Relaxed structures from a DFT study of one Cl2 molecule in porous organosilicate glass (SiCOH) with two methyl groups to three Si (modelled as Si27C18O45H54)

They can include metastable forms, forms that only their symmetry keeps from distorting, and reference structures, such as a clean host or a free molecule. Many lattices were held, and may come from another functional. Learned potentials proposed many of the starting structures, and made any amorphous part.

A cell of the film (18 C, 54 H, 45 O and 27 Si atoms), relaxed in r2SCAN+rVV10:
144
Lattice="13.1147 -0.3886 -0.0922 -0.3884 13.3201 0.3641 -0.1153 0.3827 12.5071" pbc="T T T"
O 3.099 0.995 0.17
O 9.439 13.007 0.334
H 11.422 9.771 0.428
C 10.488 10.339 0.356
Si 10.813 12.151 0.444
O 0.804 5.05 0.647
Si 2.03 11.031 0.676
H 11.455 2.863 1.033
Si 7.958 13.051 1.001
O 8.027 1.256 1.105
Si 2.239 5.634 1.133
H 9.834 10.022 1.177
O 1.661 9.588 1.274
H 6.295 3.742 1.538
H 7.969 4.324 1.47
Si 3.115 0.331 1.635
H 3.389 3.547 1.705
O 11.565 12.526 1.845
O 1.923 7.026 1.891
O 2.466 12.052 1.859
C 7.241 3.788 2.087
C 3.11 4.457 2.246
O 4.564 0.573 2.291
H 4.476 8.695 2.252
O 7.973 12.083 2.314
Si 2.056 8.529 2.444
Si 7.843 2.098 2.482
H 6.746 9.296 2.486
O 1.992 1.03 2.559
H 4.024 4.9 2.655
H 7.076 4.369 3
H 2.46 4.161 3.076
C 3.758 8.85 3.064
O 12.646 10.552 3.197
O 9.258 2.14 3.277
Si 11.833 11.951 3.326
C 7.192 9.605 3.435
H 3.877 9.878 3.424
Si 5.569 0.264 3.519
O 6.784 1.321 3.457
H 8.22 9.228 3.465
O 0.936 8.705 3.611
Si 7.23 11.434 3.608
O 5.726 12.065 3.723
H 4.024 8.168 3.879
Si 1.22 1.08 3.975
H 11.298 6.318 3.984
O 10.458 11.675 4.117
H 6.632 9.132 4.247
O 12.681 13.012 4.198
O 0.681 2.573 4.287
Si 0.239 9.955 4.358
Si 9.851 2.029 4.789
O 11.283 2.792 4.786
H 9.874 7.033 4.769
O 4.826 0.446 4.933
H 2.767 6.159 4.994
C 10.825 6.522 4.95
O 8.018 11.852 4.97
O 1.366 10.812 5.148
O 10.109 0.477 5.189
O 2.203 0.647 5.173
O 12.251 8.979 5.287
Si 12.794 2.746 5.368
H 10.618 5.557 5.422
Si 9.558 12.195 5.375
H 8.53 3.862 5.762
O 0.1 4.669 5.762
Si 3.572 0.254 5.944
H 7.735 2.295 5.996
C 8.703 2.807 6.002
H 3.061 4.717 5.968
C 2.697 5.75 6.008
Si 11.925 7.552 6.001
H 2.407 8.41 6.333
O 0.241 7.208 6.392
Si 0.952 5.759 6.597
H 3.945 9.261 6.552
Si 2.028 10.786 6.636
H 12.685 0.671 6.709
H 3.364 6.319 6.66
O 3.086 12.012 6.745
H 9.926 10.267 6.847
C 12.916 1.724 6.899
C 2.911 9.191 6.905
C 10.05 11.351 6.93
H 9.109 2.756 7.017
H 3.812 2.36 7.197
H 11.107 11.542 7.15
C 3.808 1.293 7.438
H 0.807 2.163 7.421
O 11.207 7.894 7.419
H 12.218 2.089 7.661
O 0.8 11.017 7.685
H 9.458 11.709 7.778
H 4.761 1.057 7.923
H 2.917 8.88 7.954
H 3.007 1.109 8.162
O 0.903 5.398 8.187
H 4.755 10.175 8.882
Si 11.548 7.948 9.008
H 4.711 7.236 9.065
Si 0.479 10.773 9.249
O 12.517 9.208 9.331
O 12.319 6.579 9.415
H 4.407 5.557 9.531
H 4.615 11.815 9.522
H 2.585 3.53 9.617
Si 0.525 6.054 9.621
H 9.323 7.245 9.734
H 9.454 9.011 9.687
C 4.686 10.76 9.804
C 4.569 6.566 9.921
O -0.131 12.132 9.888
C 9.982 8.09 9.954
O 1.856 10.384 9.986
H 3.981 2.525 10.062
O 1.756 6.977 10.129
H 5.616 10.621 10.363
C 3.143 3.105 10.458
H 5.499 6.563 10.498
O 0.226 4.836 10.627
O 1.332 0.908 10.659
Si 3.24 10.257 10.819
Si 3.153 7.146 10.948
H 6.964 0.187 11.042
H 10.172 8.104 11.032
H 3.552 3.929 11.052
O 3.369 8.715 11.315
Si -0.015 12.951 11.277
Si 2.063 2.079 11.529
O 11.64 13.018 11.706
H 10.994 2.817 11.861
H 9.884 10.46 11.919
H 6.8 11.847 11.975
O 3.137 11.233 12.126
Si 0.051 4.313 12.164
O 0.929 2.95 12.288
O 3.068 6.303 12.334
C 6.581 12.87 12.296
H 10.804 4.496 12.404
O 0.613 11.991 12.423
C 11.416 3.595 12.504
H 5.573 12.878 12.725

A cell of the film with one added Cl2 (18 C, 2 Cl, 54 H, 45 O and 27 Si atoms), relaxed in r2SCAN+rVV10:
146
Lattice="13.2797 -0.2623 0.3669 -0.2554 13.3476 0.0317 0.3638 0.0324 12.6453" pbc="T T T"
Si 6.643 3.277 0.281
O 10.131 1.543 0.411
O 3.368 0.427 0.528
O 8.235 3.364 0.527
O 4.187 6.503 0.593
O 5.051 8.972 0.601
Si 3.724 8.046 0.688
O 6.709 10.98 0.753
Si 11.97 4.666 0.963
Si 12.076 12.322 1.03
Si 7.435 12.373 1.087
O 11.699 8.304 1.234
Si 9.525 2.75 1.287
H 1.347 2.479 1.372
O 6.582 0.106 1.527
O 10.635 3.892 1.47
O 5.934 2.648 1.594
H 12.504 1.301 1.697
H 0.606 5.971 1.71
H 2.887 3.248 1.762
O 12.001 10.879 1.753
Si 3.038 0.838 2.063
C 2.187 2.463 2.071
O 2.948 8.252 2.078
O 0.583 9.386 2.086
C 12.353 0.347 2.213
Si 12.281 9.387 2.281
O 8.518 12.149 2.265
C 12.97 5.205 2.408
Si 5.958 1.278 2.454
H 11.393 0.402 2.736
O 9.114 2.19 2.74
O 1.927 13.021 2.83
H 13.151 0.208 2.945
O 4.454 0.917 2.884
H 13.262 4.351 3.026
H 12.399 5.904 3.029
Si 1.901 9.093 2.988
H 1.815 2.713 3.07
O 2.606 10.51 3.372
O 11.529 9.165 3.695
O 6.832 1.452 3.802
Si 8.575 12.003 3.891
Si 2.081 11.909 4.013
Si 8.431 1.632 4.102
H 6.922 10.206 4.128
H 1.06 7.156 4.242
H 6.15 11.791 4.177
O 9.878 11.138 4.266
O 9.036 0.162 4.465
C 1.479 8.133 4.5
C 7.026 11.226 4.513
O 0.585 11.649 4.591
H 11.754 0.016 4.839
H 8.855 8.219 4.905
Si 10.677 9.866 4.889
H 4.251 12.504 5.008
H 2.367 7.97 5.119
H 0.738 8.675 5.098
H 8.28 3.769 5.274
C 3.216 12.462 5.352
C 8.706 2.787 5.496
C 9.545 8.634 5.647
H 6.999 11.183 5.607
H 3.205 0.115 5.673
H 9.776 2.915 5.687
C 12.214 -0.042 5.826
H 12.948 0.769 5.91
O 11.691 10.44 6.024
H 10.116 7.805 6.075
Si 12.757 11.666 6.113
H 3.155 11.775 6.202
H 8.24 2.411 6.412
H 8.956 9.086 6.451
H 11.435 0.128 6.572
O 0.205 11.856 7.203
H 1.886 1.309 7.428
H 11.681 2.831 7.835
H 10.206 1.857 7.925
H 3.023 3.847 8.013
Cl 9.066 11.906 7.993
H 2.962 0.126 8.196
C 2.01 0.653 8.297
H 6.225 0.754 8.286
C 10.947 2.399 8.522
H 4.472 4.739 8.485
Si 0.34 12.835 8.494
H 7.008 2.319 8.585
H 0.345 4.71 8.607
C 3.451 4.489 8.791
H 2.873 5.417 8.815
H 1.146 8.954 8.919
O 12.477 0.045 8.96
C 6.773 1.345 9.027
H 10.426 3.217 9.03
H 7.718 0.837 9.248
H 2.076 1.278 9.193
H 2.363 7.685 9.157
H 2.84 9.389 9.16
Cl 9.986 10.672 9.245
C 2.056 8.688 9.469
Si 11.712 1.244 9.732
O 0.532 11.893 9.805
H 0.571 5.852 9.948
H 6.244 5.962 9.879
C 13.315 4.69 9.995
H 12.248 4.936 9.979
H 4.975 7.17 10.16
H 11.462 7.794 10.188
H 5.467 9.826 10.192
O 4.389 2.307 10.314
Si 3.44 3.618 10.42
H 6.523 11.24 10.378
O 10.513 0.597 10.626
Si 5.807 1.554 10.574
C 5.782 6.604 10.637
O 12.789 1.977 10.71
H 7.164 9.619 10.663
O 1.934 3.152 10.81
Si 0.355 3.553 10.792
C 6.28 10.253 10.787
H 6.542 7.315 10.972
H 11.675 9.348 11.022
C 11.333 8.312 11.143
O 2.763 12.416 11.081
O 5.447 0.094 11.197
Si 1.262 11.826 11.242
Si 1.778 8.787 11.288
H 10.266 8.333 11.387
O 6.707 2.4 11.628
O 4.013 4.568 11.607
O 1.294 10.281 11.709
O 0.616 7.754 11.764
Si 5.177 5.607 12.065
O 3.153 8.426 12.058
Si 3.986 12.779 12.079
Si 10.317 0.227 12.183
O 0.49 12.679 12.368
O 8.57 12.971 12.423
Si 12.301 7.522 12.497
Si 5.814 10.419 12.561
O 13.196 3.685 12.671
O 6.43 4.792 12.698
O 11.85 5.976 12.716
O 4.535 11.414 12.746
O 11.155 12.485 12.679

A cell of the film with one added Cl2 (18 C, 2 Cl, 54 H, 45 O and 27 Si atoms), relaxed in r2SCAN+rVV10:
146
Lattice="13.2797 -0.2623 0.3669 -0.2554 13.3476 0.0317 0.3638 0.0324 12.6453" pbc="T T T"
Si 6.639 3.28 0.303
O 10.125 1.566 0.404
O 3.395 0.462 0.508
O 8.248 3.413 0.481
O 4.175 6.512 0.609
O 5.032 8.988 0.632
Si 3.71 8.054 0.703
O 6.731 10.965 0.705
Si 11.986 4.658 0.969
Si 12.08 12.339 1.018
Si 7.452 12.351 1.077
O 11.699 8.325 1.199
Si 9.521 2.775 1.274
H 1.364 2.49 1.373
O 6.595 0.069 1.548
O 10.637 3.905 1.477
O 6.008 2.627 1.638
H 12.512 1.317 1.7
H 0.644 5.915 1.727
O 11.995 10.897 1.743
H 2.901 3.257 1.773
Si 3.055 0.844 2.048
C 2.203 2.468 2.074
O 2.927 8.251 2.089
O 0.575 9.402 2.073
C 12.36 0.359 2.208
O 8.537 12.097 2.247
Si 12.275 9.399 2.255
C 12.991 5.176 2.419
Si 5.983 1.245 2.475
H 11.399 0.41 2.732
O 9.057 2.222 2.712
O 1.943 13.013 2.793
H 13.156 0.214 2.941
O 4.466 0.911 2.879
H 13.253 4.32 3.048
H 12.433 5.895 3.027
Si 1.878 9.097 2.992
H 1.829 2.711 3.073
O 2.587 10.509 3.39
O 11.519 9.159 3.665
O 6.84 1.398 3.837
Si 8.595 11.999 3.877
Si 2.073 11.924 4
Si 8.441 1.627 4.092
H 1.011 7.163 4.234
H 6.912 10.24 4.183
H 6.164 11.837 4.175
O 9.874 11.117 4.29
O 9.097 0.169 4.404
C 1.437 8.136 4.497
C 7.032 11.272 4.528
O 0.569 11.701 4.571
H 11.733 0.012 4.862
H 8.864 8.194 4.917
Si 10.689 9.841 4.881
H 4.242 12.51 5.005
H 2.319 7.964 5.121
H 0.697 8.681 5.093
H 8.272 3.752 5.278
C 3.203 12.486 5.339
C 8.724 2.778 5.487
H 3.202 0.147 5.645
C 9.579 8.591 5.645
H 7.009 11.273 5.622
H 9.794 2.929 5.659
C 12.146 -0.076 5.867
H 12.833 0.762 6.031
H 10.169 7.751 6.028
O 11.715 10.403 6.012
Si 12.749 11.657 6.114
H 3.126 11.811 6.198
H 8.284 2.388 6.41
H 9.018 9.019 6.482
H 11.322 0.02 6.578
O 0.215 11.844 7.195
H 1.853 1.32 7.431
H 11.777 2.734 7.768
H 10.265 1.825 7.866
H 3.019 3.88 8.017
H 2.956 0.146 8.175
C 1.997 0.658 8.292
H 6.265 0.881 8.25
C 11.014 2.36 8.457
H 4.459 4.783 8.496
Si 0.348 12.815 8.493
H 0.308 4.713 8.609
H 7.076 2.407 8.654
C 3.44 4.52 8.799
H 2.852 5.441 8.832
H 10.519 3.218 8.919
H 1.16 8.977 8.918
O 12.472 -0.006 8.988
C 6.806 1.417 9.036
Cl 9.289 5.794 9.036
H 2.062 1.275 9.193
H 2.398 7.728 9.15
H 2.845 9.44 9.168
H 7.736 0.878 9.251
C 2.072 8.723 9.469
Si 11.723 1.23 9.719
O 0.564 11.869 9.796
H 6.236 5.914 9.904
C 13.29 4.687 10.003
H 12.22 4.925 9.999
H 0.543 5.852 9.952
H 5.027 7.18 10.193
H 11.463 7.721 10.168
H 5.37 9.764 10.223
O 4.393 2.331 10.303
H 6.427 11.185 10.332
Si 3.434 3.635 10.42
O 10.501 0.624 10.615
Si 5.809 1.578 10.569
H 7.083 9.57 10.632
O 12.797 1.964 10.699
C 5.809 6.577 10.665
O 1.931 3.156 10.803
Si 0.349 3.547 10.789
Cl 9.151 4.849 10.789
C 6.206 10.208 10.773
H 6.607 7.248 10.994
H 11.579 9.303 10.964
C 11.308 8.251 11.113
O 2.773 12.422 11.083
O 5.451 0.104 11.161
Si 1.274 11.827 11.243
Si 1.782 8.8 11.287
H 10.24 8.213 11.352
O 3.996 4.577 11.619
O 6.685 2.401 11.661
O 0.618 7.763 11.742
O 1.305 10.289 11.729
Si 5.164 5.605 12.091
O 3.153 8.43 12.062
Si 4.001 12.797 12.068
Si 10.317 0.25 12.173
O 0.494 12.692 12.355
O 8.576 12.985 12.424
Si 12.302 7.52 12.474
Si 5.802 10.415 12.557
O 13.191 3.663 12.673
O 11.88 5.973 12.732
O 11.163 12.515 12.663
O 6.389 4.781 12.764
O 4.552 11.444 12.755

A cell of the film with one added Cl2 (18 C, 2 Cl, 54 H, 45 O and 27 Si atoms), relaxed in r2SCAN+rVV10:
146
Lattice="13.2797 -0.2623 0.3669 -0.2554 13.3476 0.0317 0.3638 0.0324 12.6453" pbc="T T T"
Si 6.671 3.297 0.295
O 10.181 1.58 0.424
O 3.361 0.49 0.538
O 8.265 3.371 0.522
O 4.21 6.528 0.612
Si 3.72 8.06 0.718
O 5.03 9.023 0.661
O 6.707 11.016 0.682
Si 12.01 4.654 0.984
Si 12.078 12.331 1.021
Si 7.436 12.393 1.073
O 11.687 8.319 1.153
Si 9.549 2.773 1.3
H 1.346 2.53 1.424
O 10.65 3.926 1.508
O 6.582 0.103 1.558
O 5.965 2.655 1.603
H 12.532 1.296 1.73
H 0.651 5.953 1.73
Cl 7.341 7.724 1.655
O 12.008 10.879 1.725
H 2.892 3.29 1.804
O 0.564 9.353 2.045
Si 3.041 0.879 2.082
C 2.194 2.505 2.115
Cl 8.787 6.418 2.076
O 2.934 8.243 2.104
C 12.364 0.336 2.227
Si 12.267 9.375 2.226
O 8.521 12.115 2.236
C 13.003 5.209 2.427
Si 5.969 1.292 2.471
H 11.399 0.394 2.741
O 9.121 2.201 2.743
H -0.008 4.631 2.708
O 1.932 13.05 2.83
O 4.46 0.947 2.898
H 13.152 0.173 2.965
H 12.434 5.935 3.02
Si 1.862 9.092 2.982
H 1.833 2.749 3.119
O 2.547 10.522 3.353
O 11.508 9.139 3.633
O 6.841 1.47 3.819
Si 8.576 11.985 3.863
Si 2.053 11.926 4.005
Si 8.445 1.628 4.102
H 6.939 10.179 4.125
H 6.151 11.758 4.126
O 9.88 11.124 4.25
H 1.018 7.168 4.253
O 9.04 0.147 4.424
C 1.425 8.153 4.501
C 7.027 11.209 4.487
O 0.548 11.708 4.577
H 8.83 8.213 4.8
Si 10.668 9.829 4.84
H 11.666 -0.01 4.867
H 4.242 12.439 4.993
H 2.305 8.007 5.136
H 0.671 8.697 5.08
H 8.334 3.754 5.291
C 3.208 12.436 5.343
C 8.748 2.764 5.505
C 9.52 8.591 5.561
H 6.987 11.196 5.58
H 3.238 0.096 5.67
H 9.821 2.876 5.688
C 12.091 -0.098 5.867
H 12.772 0.747 6.026
H 10.078 7.737 5.958
O 11.693 10.377 5.982
Si 12.711 11.643 6.106
H 3.129 11.746 6.19
H 8.283 2.388 6.421
H 8.932 9.019 6.38
H 11.274 -0.009 6.588
O 0.164 11.834 7.196
H 1.832 1.315 7.371
H 10.27 1.916 7.928
H 11.763 2.861 7.867
H 3.032 3.889 8.046
H 2.942 0.155 8.129
C 1.981 0.665 8.241
H 6.246 0.75 8.308
C 11.014 2.434 8.541
H 4.475 4.788 8.521
Si 0.331 12.827 8.473
H 7.062 2.297 8.604
H 0.373 4.694 8.655
C 3.458 4.525 8.829
H 2.871 5.447 8.869
H 1.222 8.985 8.904
O 12.465 0.026 8.974
H 2.049 1.296 9.134
C 6.803 1.331 9.05
H 10.504 3.256 9.054
H 2.448 7.73 9.16
H 2.906 9.439 9.175
H 7.737 0.805 9.277
C 2.125 8.729 9.469
Si 11.742 1.252 9.746
O 0.566 11.898 9.785
H 6.28 5.971 9.91
C 13.341 4.672 10.044
H 12.275 4.916 10.027
H 0.596 5.835 9.998
H 11.461 7.618 10.141
H 5.023 7.192 10.188
H 5.309 9.78 10.239
O 4.419 2.327 10.308
H 6.351 11.216 10.329
Si 3.469 3.634 10.447
O 10.523 0.638 10.636
Si 5.832 1.572 10.589
H 7.03 9.611 10.633
O 12.842 1.947 10.726
C 5.821 6.616 10.667
Si 0.388 3.529 10.832
C 6.145 10.238 10.777
O 1.972 3.15 10.852
H 11.569 9.23 10.871
H 6.589 7.316 11.009
C 11.308 8.183 11.065
O 2.77 12.471 11.086
O 5.463 0.123 11.235
Si 1.277 11.853 11.232
H 10.243 8.144 11.318
Si 1.805 8.816 11.281
O 6.725 2.435 11.633
O 4.051 4.576 11.637
O 0.632 7.782 11.718
O 1.332 10.311 11.706
Si 5.208 5.624 12.093
O 3.164 8.442 12.079
Si 3.979 12.829 12.101
Si 10.33 0.27 12.194
O 0.483 12.699 12.347
Si 12.314 7.503 12.442
O 8.571 13.044 12.435
Si 5.767 10.456 12.565
O 13.214 3.634 12.715
O 6.461 4.815 12.735
O 11.925 5.947 12.705
O 11.149 12.507 12.681
O 4.504 11.461 12.786

A cell of the film with one added Cl2 (18 C, 2 Cl, 54 H, 45 O and 27 Si atoms), relaxed in r2SCAN+rVV10:
146
Lattice="13.2797 -0.2623 0.3669 -0.2554 13.3476 0.0317 0.3638 0.0324 12.6453" pbc="T T T"
O 4.108 11.446 0.164
Si 6.666 3.303 0.331
O 3.313 0.506 0.517
O 10.123 1.532 0.475
O 8.253 3.372 0.615
O 4.237 6.531 0.609
Si 3.708 8.05 0.715
O 4.993 9.035 0.674
O 6.678 11.029 0.668
Si 12.006 4.629 1.018
Si 12.046 12.298 0.984
Si 7.403 12.42 1.011
O 11.676 8.265 1.243
Si 9.541 2.741 1.362
O 6.557 0.149 1.478
H 1.295 2.508 1.465
O 10.673 3.862 1.545
O 5.923 2.687 1.633
H 12.503 1.261 1.702
O 11.957 10.845 1.688
H 2.838 3.274 1.843
H 0.64 5.955 1.752
O 0.572 9.397 2.049
Si 3.008 0.859 2.072
C 2.149 2.478 2.147
O 2.901 8.199 2.094
C 12.341 0.297 2.194
O 8.498 12.195 2.179
Si 12.265 9.374 2.258
Si 5.938 1.29 2.446
C 13.006 5.19 2.455
H 11.383 0.351 2.721
H 0.019 4.611 2.722
O 9.133 2.176 2.817
O 1.922 13.008 2.812
H 13.138 0.129 2.921
O 4.436 0.92 2.872
Si 1.866 9.084 2.978
H 12.43 5.897 3.061
H 1.797 2.7 3.159
O 2.603 10.491 3.345
O 11.55 9.17 3.694
O 6.813 1.418 3.799
Si 8.519 11.95 3.792
H 6.885 10.134 3.857
H 6.085 11.699 3.968
Si 2.082 11.89 3.988
Si 8.403 1.576 4.135
O 9.823 11.082 4.146
H 0.968 7.188 4.254
C 6.955 11.129 4.311
O 8.977 0.077 4.459
C 1.411 8.157 4.5
O 0.586 11.623 4.565
H 11.637 0.054 4.878
H 8.877 8.201 4.935
Si 10.662 9.884 4.853
H 4.253 12.498 4.983
H 2.294 7.978 5.122
H 0.685 8.726 5.09
C 3.218 12.442 5.327
H 8.232 3.655 5.402
H 6.88 11.02 5.397
H 13.109 0.778 5.541
C 8.667 2.667 5.581
H 3.198 0.089 5.659
C 12.31 0.053 5.738
C 9.562 8.654 5.658
H 9.735 2.797 5.775
O 11.634 10.547 5.976
H 10.15 7.851 6.114
Si 12.756 11.72 6.062
H 3.167 11.746 6.172
H 8.969 9.124 6.449
H 8.205 2.244 6.478
H 11.745 0.392 6.609
Cl 8.889 12.491 7.135
O 0.18 11.905 7.163
H 1.829 1.368 7.408
H 11.799 2.877 7.847
H 10.287 1.96 7.937
H 3.048 3.863 8.044
H 2.938 0.19 8.139
C 1.98 0.703 8.266
H 6.322 0.739 8.347
C 11.047 2.475 8.532
H 4.489 4.772 8.503
Si 0.33 12.86 8.47
H 7.084 2.313 8.645
H 0.384 4.736 8.68
C 3.473 4.512 8.816
H 2.885 5.433 8.843
H 1.158 8.877 8.912
Cl 8.945 11.504 8.864
O 12.458 0.047 8.988
H 10.556 3.313 9.037
C 6.845 1.344 9.095
H 2.843 9.345 9.146
H 2.054 1.316 9.169
H 2.394 7.634 9.181
H 7.789 0.847 9.343
C 2.07 8.639 9.469
Si 11.755 1.292 9.75
O 0.564 11.893 9.755
H 6.312 5.961 9.908
H 0.619 5.862 10.033
C 13.36 4.704 10.073
H 12.294 4.953 10.066
H 5.05 7.181 10.163
H 11.421 7.653 10.211
O 4.444 2.339 10.322
H 5.222 9.756 10.27
H 6.236 11.212 10.311
Si 3.487 3.642 10.446
O 10.521 0.716 10.642
Si 5.847 1.573 10.617
H 6.954 9.626 10.611
O 12.864 1.973 10.727
C 5.849 6.616 10.654
Si 0.408 3.551 10.846
C 6.063 10.238 10.779
O 1.991 3.168 10.862
H 6.613 7.326 10.985
H 11.539 9.244 10.981
O 2.757 12.461 11.073
O 5.449 0.124 11.243
C 11.273 8.194 11.15
Si 1.268 11.831 11.205
Si 1.779 8.776 11.284
H 10.209 8.156 11.403
O 4.069 4.594 11.626
O 6.738 2.42 11.681
O 1.326 10.287 11.668
O 0.601 7.767 11.767
Si 5.231 5.634 12.085
O 3.145 8.408 12.072
Si 3.953 12.834 12.098
Si 10.306 0.268 12.174
O 0.46 12.66 12.323
O 8.546 13.023 12.355
Si 12.287 7.48 12.507
Si 5.724 10.459 12.575
O 11.126 12.493 12.632
O 13.23 3.64 12.731
O 6.482 4.824 12.731
O 11.888 5.924 12.753

A cell of the film with one added Cl2 (18 C, 2 Cl, 54 H, 45 O and 27 Si atoms), relaxed in r2SCAN+rVV10:
146
Lattice="13.2797 -0.2623 0.3669 -0.2554 13.3476 0.0317 0.3638 0.0324 12.6453" pbc="T T T"
Si 6.64 3.298 0.33
O 10.124 1.594 0.419
O 3.409 0.483 0.534
O 8.248 3.44 0.512
O 4.174 6.528 0.624
O 5.03 9.005 0.645
Si 3.709 8.07 0.712
O 6.723 10.99 0.718
Si 11.993 4.669 0.977
Si 12.069 12.352 1.025
Si 7.439 12.376 1.097
O 11.688 8.337 1.184
Si 9.523 2.799 1.297
H 1.365 2.509 1.384
O 10.642 3.927 1.5
O 6.58 0.086 1.577
H 12.515 1.323 1.72
O 6.01 2.649 1.667
H 0.654 5.94 1.712
O 11.985 10.904 1.739
H 2.899 3.282 1.786
Si 3.057 0.869 2.071
C 2.202 2.492 2.087
O 2.919 8.268 2.094
O 0.561 9.405 2.072
C 12.357 0.364 2.223
Si 12.262 9.405 2.248
O 8.527 12.117 2.263
C 13.008 5.198 2.415
Si 5.979 1.268 2.505
H 11.397 0.418 2.746
O 9.063 2.239 2.733
H 0 4.609 2.68
O 1.941 13.039 2.811
O 4.462 0.942 2.913
H 13.153 0.211 2.956
H 12.451 5.918 3.025
Si 1.864 9.111 2.992
H 1.824 2.735 3.085
O 2.568 10.527 3.385
O 11.503 9.162 3.655
O 6.844 1.419 3.862
Si 8.593 12.016 3.892
Si 2.064 11.94 4.009
Si 8.447 1.644 4.113
H 1.008 7.178 4.242
H 6.916 10.253 4.206
H 6.165 11.849 4.203
O 9.875 11.132 4.293
O 9.098 0.184 4.422
C 1.427 8.155 4.501
C 7.036 11.285 4.551
O 0.558 11.722 4.578
H 11.707 0.017 4.882
H 8.859 8.198 4.898
Si 10.681 9.846 4.876
H 4.239 12.492 5.017
H 2.31 7.99 5.127
H 0.683 8.698 5.094
H 8.287 3.77 5.299
C 3.2 12.479 5.352
C 8.737 2.794 5.508
C 9.562 8.6 5.634
H 7.019 11.285 5.646
H 3.211 0.141 5.665
H 9.808 2.942 5.675
C 12.123 -0.076 5.885
H 10.147 7.764 6.031
O 11.713 10.399 6.007
H 12.806 0.765 6.053
Si 12.736 11.661 6.121
H 3.115 11.798 6.205
H 8.299 2.408 6.433
H 8.989 9.032 6.46
H 11.3 0.013 6.599
O 0.198 11.845 7.204
H 1.811 1.339 7.427
H 11.793 2.736 7.783
H 10.274 1.837 7.875
H 3.021 3.89 8.036
H 2.933 0.177 8.161
C 1.969 0.678 8.287
H 6.284 0.916 8.27
C 11.024 2.368 8.469
H 4.457 4.797 8.518
Si 0.335 12.819 8.501
H 0.323 4.704 8.622
H 7.107 2.429 8.697
C 3.439 4.53 8.819
H 10.532 3.228 8.929
H 2.847 5.449 8.853
H 1.174 9.005 8.921
O 12.452 -0.018 9.013
Cl 9.262 5.792 9.039
C 6.824 1.437 9.066
H 2.036 1.295 9.188
H 2.409 7.753 9.155
H 2.859 9.464 9.177
H 7.747 0.887 9.283
C 2.084 8.748 9.474
Si 11.719 1.233 9.736
O 0.577 11.874 9.8
H 6.247 5.915 9.927
C 13.297 4.681 10.012
H 12.228 4.92 10
H 0.549 5.847 9.962
H 5.031 7.18 10.195
H 11.487 7.705 10.151
H 5.373 9.784 10.233
O 4.404 2.347 10.322
H 6.436 11.2 10.347
Si 3.436 3.644 10.44
O 10.488 0.648 10.632
Si 5.819 1.593 10.594
O 12.803 1.959 10.711
C 5.811 6.583 10.678
H 7.084 9.582 10.65
O 1.935 3.156 10.822
Si 0.352 3.544 10.803
Cl 9.146 4.871 10.806
C 6.209 10.224 10.787
H 11.567 9.291 10.939
H 6.604 7.26 11.01
C 11.311 8.236 11.091
O 2.768 12.458 11.103
O 5.456 0.119 11.182
H 10.241 8.181 11.316
Si 1.789 8.819 11.291
Si 1.276 11.846 11.253
O 3.992 4.589 11.639
O 6.691 2.413 11.692
O 0.62 7.784 11.738
O 1.319 10.309 11.742
Si 5.161 5.618 12.108
O 3.157 8.44 12.066
Si 4.002 12.818 12.087
Si 10.305 0.277 12.192
O 0.478 12.707 12.354
O 8.561 13.022 12.447
Si 12.303 7.526 12.464
Si 5.798 10.433 12.569
O 13.187 3.662 12.685
O 11.89 5.978 12.728
O 11.146 12.537 12.68
O 6.387 4.797 12.784
O 4.543 11.456 12.764
